Relaxed structures: Fm-3m Al(111) on Pbam Ca2SnO4(010)

8 cells of Al(111) on 3 of Ca2SnO4(010), with [10-1] along [100]; the film is strained by +2.2% and +0.6% in the plane and −0.9% along its normal. The learned potential PET-MAD placed the film on the substrate, for up to three pairs of terminations. DFT then relaxed up to 6 Å on each side of the interface, with the rest of the substrate held and the rest of the film rigid, and the same atoms of each slab alone.

The interface (Al48Ca24O48Sn12), relaxed in r2SCAN+rVV10:
132
Lattice="0 5.7479 0 -9.8038 0 0 0 0 44.8" pbc="T T F"
O -8.17 0.706 6.692
O -4.902 0.706 6.692
O -1.634 0.706 6.692
Ca -6.535 2.175 6.695
Ca -3.267 2.175 6.695
Ca 0.001 2.175 6.695
O -8.17 3.589 7.672
O -4.902 3.589 7.672
O -1.634 3.589 7.672
Ca -6.535 5.294 7.82
Ca -3.267 5.294 7.82
Ca 0 5.294 7.82
O -6.537 1.556 9.14
O -3.269 1.556 9.14
O -0.001 1.556 9.14
Sn -8.17 2.86 9.577
Sn -4.902 2.86 9.577
Sn -1.634 2.86 9.577
O -6.536 4.165 10.05
O -3.268 4.165 10.05
O 0 4.165 10.05
Ca -6.536 0.403 11.333
Ca -3.268 0.403 11.333
Ca 0 0.403 11.333
O -8.17 2.088 11.445
O -4.902 2.088 11.445
O -1.634 2.088 11.445
O -8.17 4.962 12.544
O -4.902 4.962 12.544
O -1.634 4.962 12.544
Ca -6.536 3.277 12.656
Ca -3.268 3.277 12.656
Ca 0 3.277 12.656
O -6.536 1.305 13.94
O -3.268 1.305 13.94
O 0 1.305 13.94
Sn -8.17 0 14.415
Sn -4.902 0 14.415
Sn -1.634 0 14.415
O -6.536 4.443 14.89
O -3.268 4.443 14.89
O 0 4.443 14.89
Ca -6.536 2.471 16.174
Ca -3.268 2.471 16.174
Ca 0 2.471 16.174
O -8.17 0.786 16.285
O -4.902 0.786 16.285
O -1.634 0.786 16.285
O -8.17 3.66 17.384
O -4.902 3.66 17.384
O -1.634 3.66 17.384
Ca -6.536 5.345 17.496
Ca -3.268 5.345 17.496
Ca 0 5.345 17.496
O -6.536 1.569 18.78
O -3.268 1.569 18.78
O 0 1.569 18.78
Sn -8.17 2.874 19.255
Sn -4.902 2.874 19.255
Sn -1.634 2.874 19.255
O -6.53 4.18 19.737
O -3.265 4.19 19.726
O -0.004 4.169 19.743
Ca -6.515 0.409 21.01
Ca -3.266 0.377 21.028
Ca -0.01 0.43 20.983
O -8.154 2.1 21.11
O -4.878 2.077 21.12
O -1.647 2.086 21.117
Ca -9.768 3.308 22.225
O -8.226 5.057 22.188
O -4.893 4.884 22.332
O -1.588 4.93 22.28
Ca -3.248 3.23 22.418
Ca -6.566 3.291 22.351
O -6.434 1.232 23.393
O -0.004 1.365 23.396
O -3.241 1.188 23.543
Sn -8.118 0.283 23.988
Sn -4.85 0.05 24.132
Sn -1.588 0.122 24.075
O -7.316 4.08 24.435
O -3.124 4.222 24.579
O -9.588 3.757 25.954
Al -7.771 3.662 26.055
Al -3.117 3.809 26.29
Al -0.546 5.31 26.617
Al -7.914 0.945 26.795
Al -0.614 2.401 26.808
Al -5.466 5.343 26.766
Al -3.005 1.096 26.886
Al -5.452 2.463 26.864
Al -8.754 2.429 29.038
Al -6.357 3.861 29.035
Al -1.433 3.896 28.973
Al -8.758 5.256 28.997
Al -3.866 5.266 28.992
Al -6.295 0.979 29.067
Al -1.4 0.981 29.077
Al -3.846 2.464 29.097
Al -9.586 0.991 31.344
Al -4.684 0.991 31.344
Al -7.135 2.428 31.344
Al -2.233 2.428 31.344
Al -9.586 3.865 31.344
Al -4.684 3.865 31.344
Al -7.135 5.302 31.344
Al -2.233 5.302 31.344
Al -7.952 0.991 33.62
Al -3.05 0.991 33.62
Al -5.501 2.428 33.62
Al -0.6 2.428 33.62
Al -7.952 3.865 33.62
Al -3.05 3.865 33.62
Al -5.501 5.302 33.62
Al -0.6 5.302 33.62
Al -6.304 0.987 35.891
Al -1.402 0.987 35.891
Al -8.755 2.424 35.891
Al -3.853 2.424 35.891
Al -6.304 3.861 35.891
Al -1.402 3.861 35.891
Al -8.755 5.298 35.891
Al -3.853 5.298 35.891
Al -9.565 0.981 38.19
Al -4.663 0.981 38.19
Al -7.114 2.418 38.19
Al -2.212 2.418 38.19
Al -9.565 3.855 38.19
Al -4.663 3.855 38.19
Al -7.114 5.292 38.19
Al -2.212 5.292 38.19

The strained slab of Fm-3m Al(111) alone (Al48), relaxed in r2SCAN+rVV10:
48
Lattice="0 5.7479 0 -9.8038 0 0 0 0 25.6" pbc="T T F"
Al -7.927 1 7.091
Al -3.025 1 7.091
Al -5.476 2.437 7.091
Al -0.574 2.437 7.091
Al -7.927 3.874 7.091
Al -3.025 3.874 7.091
Al -5.476 5.311 7.091
Al -0.574 5.311 7.091
Al -6.285 0.996 9.391
Al -1.383 0.996 9.391
Al -8.736 2.433 9.391
Al -3.834 2.433 9.391
Al -6.285 3.87 9.391
Al -1.383 3.87 9.391
Al -8.736 5.307 9.391
Al -3.834 5.307 9.391
Al -9.544 0.997 11.662
Al -4.642 0.997 11.662
Al -7.093 2.434 11.662
Al -2.191 2.434 11.662
Al -9.544 3.871 11.662
Al -4.642 3.871 11.662
Al -7.093 5.308 11.662
Al -2.191 5.308 11.662
Al -7.91 0.997 13.938
Al -3.008 0.997 13.938
Al -5.459 2.434 13.938
Al -0.557 2.434 13.938
Al -7.91 3.871 13.938
Al -3.008 3.871 13.938
Al -5.459 5.308 13.938
Al -0.557 5.308 13.938
Al -6.261 0.993 16.209
Al -1.36 0.993 16.209
Al -8.713 2.43 16.209
Al -3.811 2.43 16.209
Al -6.261 3.867 16.209
Al -1.36 3.867 16.209
Al -8.713 5.304 16.209
Al -3.811 5.304 16.209
Al -9.523 0.987 18.509
Al -4.621 0.987 18.509
Al -7.072 2.424 18.509
Al -2.17 2.424 18.509
Al -9.523 3.861 18.509
Al -4.621 3.861 18.509
Al -7.072 5.298 18.509
Al -2.17 5.298 18.509

The interface (Al48Ca24O48Sn12), relaxed in r2SCAN+rVV10:
132
Lattice="0 5.7479 0 -9.8038 0 0 0 0 46.08" pbc="T T F"
O -6.536 1.084 6.976
O -3.268 1.084 6.976
O 0 1.084 6.976
Sn -8.171 5.712 7.587
Sn -4.903 5.712 7.587
Sn -1.635 5.712 7.587
O -6.536 4.421 7.955
O -3.268 4.421 7.955
O 0 4.421 7.955
Ca -6.536 2.467 9.157
Ca -3.268 2.467 9.157
Ca 0 2.467 9.157
O -8.171 0.795 9.412
O -4.904 0.795 9.412
O -1.635 0.795 9.412
O -8.172 3.655 10.424
O -4.904 3.655 10.424
O -1.636 3.655 10.424
Ca -6.537 5.342 10.609
Ca -3.269 5.342 10.609
Ca -0.001 5.342 10.609
O -6.536 1.569 11.855
O -3.268 1.569 11.855
O 0 1.569 11.855
Sn -8.17 2.874 12.297
Sn -4.902 2.874 12.297
Sn -1.634 2.874 12.297
O -6.536 4.179 12.772
O -3.268 4.179 12.772
O 0 4.179 12.772
Ca -6.536 0.403 14.056
Ca -3.268 0.403 14.056
Ca 0 0.403 14.056
O -8.17 2.088 14.168
O -4.902 2.088 14.168
O -1.634 2.088 14.168
O -8.17 4.962 15.267
O -4.902 4.962 15.267
O -1.634 4.962 15.267
Ca -6.536 3.277 15.379
Ca -3.268 3.277 15.379
Ca 0 3.277 15.379
O -6.536 1.305 16.662
O -3.268 1.305 16.662
O 0 1.305 16.662
Sn -8.17 0 17.137
Sn -4.902 0 17.137
Sn -1.634 0 17.137
O -6.536 4.443 17.613
O -3.268 4.443 17.613
O 0 4.443 17.613
Ca -6.536 2.471 18.896
Ca -3.268 2.471 18.896
Ca 0 2.471 18.896
O -8.17 0.786 19.008
O -4.902 0.786 19.008
O -1.634 0.786 19.008
O -8.167 3.661 20.118
O -4.91 3.66 20.12
O -1.635 3.657 20.098
Ca -9.802 5.342 20.192
Ca -3.273 5.34 20.189
Ca -6.537 5.351 20.214
O -9.796 1.561 21.5
O -6.541 1.568 21.521
O -3.282 1.558 21.498
Sn -1.638 2.853 21.944
Sn -8.164 2.874 21.977
Sn -4.916 2.872 21.98
O -6.543 4.192 22.489
O -3.262 4.161 22.455
O -0.013 4.168 22.461
Ca -3.262 0.391 23.685
Ca -0.017 0.403 23.699
Ca -6.545 0.432 23.777
O -1.638 2.066 23.817
O -8.169 2.117 23.864
O -4.918 2.106 23.863
Ca -3.259 3.329 24.92
Ca -0.023 3.353 24.915
O -1.646 4.997 25.001
O -8.244 5.115 25.034
O -4.849 5.08 24.985
Ca -6.549 3.411 25.066
Al -4.512 5.562 26.722
Al -1.666 5.268 26.831
Al -8.559 5.576 26.788
Al -1.582 2.102 27.636
Al -6.451 1.392 27.77
Al -8.784 2.811 27.761
Al -4.168 2.953 27.832
Al -6.527 4.335 28.021
Al -2.434 0.147 29.742
Al -0.033 4.473 29.882
Al -7.431 0.135 30.028
Al -4.892 1.498 30.029
Al -0.043 1.564 29.953
Al -2.466 3.037 30.02
Al -7.384 2.945 30.094
Al -4.846 4.465 30.061
Al -5.708 0.123 32.291
Al -0.806 0.123 32.291
Al -8.159 1.56 32.291
Al -3.257 1.56 32.291
Al -5.708 2.997 32.291
Al -0.806 2.997 32.291
Al -8.159 4.434 32.291
Al -3.257 4.434 32.291
Al -8.976 0.123 34.567
Al -4.074 0.123 34.567
Al -6.525 1.56 34.567
Al -1.623 1.56 34.567
Al -8.976 2.997 34.567
Al -4.074 2.997 34.567
Al -6.525 4.434 34.567
Al -1.623 4.434 34.567
Al -7.328 0.12 36.839
Al -2.426 0.12 36.839
Al -9.779 1.557 36.839
Al -4.877 1.557 36.839
Al -7.328 2.994 36.839
Al -2.426 2.994 36.839
Al -9.779 4.431 36.839
Al -4.877 4.431 36.839
Al -5.687 0.113 39.138
Al -0.785 0.113 39.138
Al -8.138 1.55 39.138
Al -3.236 1.55 39.138
Al -5.687 2.987 39.138
Al -0.785 2.987 39.138
Al -8.138 4.425 39.138
Al -3.236 4.425 39.138

The interface (Al48Ca24O48Sn12), relaxed in r2SCAN+rVV10:
132
Lattice="0 5.7479 0 -9.8038 0 0 0 0 46.08" pbc="T T F"
O -8.172 3.879 7.013
O -4.905 3.879 7.013
O -1.637 3.879 7.013
Ca -6.538 5.237 7.249
Ca -3.27 5.237 7.249
Ca -0.002 5.237 7.249
O -6.536 1.515 8.318
O -3.268 1.515 8.318
O 0 1.515 8.318
Sn -8.17 2.851 8.748
Sn -4.902 2.851 8.748
Sn -1.634 2.851 8.748
O -6.537 4.139 9.329
O -3.268 4.139 9.329
O -0.001 4.139 9.329
Ca -9.803 0.41 10.57
Ca -6.535 0.41 10.57
Ca -3.267 0.41 10.57
O -8.17 2.075 10.63
O -4.902 2.075 10.63
O -1.634 2.075 10.63
O -8.171 4.96 11.747
O -4.903 4.96 11.747
O -1.635 4.96 11.747
Ca -6.536 3.277 11.843
Ca -3.268 3.277 11.843
Ca 0 3.277 11.843
O -6.536 1.305 13.127
O -3.268 1.305 13.127
O 0 1.305 13.127
Sn -8.17 0 13.602
Sn -4.902 0 13.602
Sn -1.634 0 13.602
O -6.536 4.443 14.077
O -3.268 4.443 14.077
O 0 4.443 14.077
Ca -6.536 2.471 15.361
Ca -3.268 2.471 15.361
Ca 0 2.471 15.361
O -8.17 0.786 15.472
O -4.902 0.786 15.472
O -1.634 0.786 15.472
O -8.17 3.66 16.572
O -4.902 3.66 16.572
O -1.634 3.66 16.572
Ca -6.536 5.345 16.683
Ca -3.268 5.345 16.683
Ca 0 5.345 16.683
O -6.536 1.569 17.967
O -3.268 1.569 17.967
O 0 1.569 17.967
Sn -8.17 2.874 18.442
Sn -4.902 2.874 18.442
Sn -1.634 2.874 18.442
O -6.536 4.179 18.917
O -3.268 4.179 18.917
O 0 4.179 18.917
Ca -9.802 0.421 20.204
Ca -6.538 0.397 20.182
Ca -3.273 0.422 20.203
O -8.164 2.095 20.313
O -4.911 2.095 20.314
O -1.635 2.103 20.309
O -8.156 4.979 21.412
O -4.921 4.982 21.41
O -1.636 5.014 21.397
Ca -6.538 3.269 21.532
Ca -3.265 3.317 21.465
Ca -0.007 3.316 21.463
O -9.789 1.326 22.8
O -3.286 1.331 22.798
O -6.545 1.291 22.906
Sn -1.639 0.048 23.291
Sn -8.171 5.712 23.306
Sn -4.908 5.722 23.3
O -6.536 4.367 23.728
O -3.245 4.459 23.659
O -0.035 4.452 23.658
Ca -9.794 2.561 24.849
Ca -3.284 2.575 24.862
O -4.812 0.862 25.141
O -1.641 1.061 25.128
Ca -6.549 2.42 25.066
O -8.27 0.836 25.156
Al -8.652 0.285 26.883
Al -4.409 0.3 26.857
Al -1.633 0.914 27.012
Al -1.602 3.98 27.545
Al -8.813 3.122 27.694
Al -4.189 3.052 27.751
Al -6.488 4.538 27.764
Al -6.536 1.589 27.991
Al -2.46 0.067 29.712
Al -0.05 1.479 29.789
Al -2.464 2.93 29.925
Al -0.053 4.393 29.886
Al -7.448 0.081 30.001
Al -4.85 1.507 30.007
Al -7.403 3.013 30.041
Al -4.901 4.457 29.984
Al -5.719 0.092 32.229
Al -0.817 0.092 32.229
Al -8.17 1.529 32.229
Al -3.268 1.529 32.229
Al -5.719 2.966 32.229
Al -0.817 2.966 32.229
Al -8.17 4.403 32.229
Al -3.268 4.403 32.229
Al -8.987 0.092 34.505
Al -4.085 0.092 34.505
Al -6.536 1.529 34.505
Al -1.635 1.529 34.505
Al -8.987 2.966 34.505
Al -4.085 2.966 34.505
Al -6.536 4.403 34.505
Al -1.635 4.403 34.505
Al -7.339 0.088 36.776
Al -2.437 0.088 36.776
Al -9.79 1.525 36.776
Al -4.888 1.525 36.776
Al -7.339 2.962 36.776
Al -2.437 2.962 36.776
Al -9.79 4.399 36.776
Al -4.888 4.399 36.776
Al -5.698 0.082 39.075
Al -0.796 0.082 39.075
Al -8.149 1.519 39.075
Al -3.247 1.519 39.075
Al -5.698 2.956 39.075
Al -0.796 2.956 39.075
Al -8.149 4.393 39.075
Al -3.247 4.393 39.075
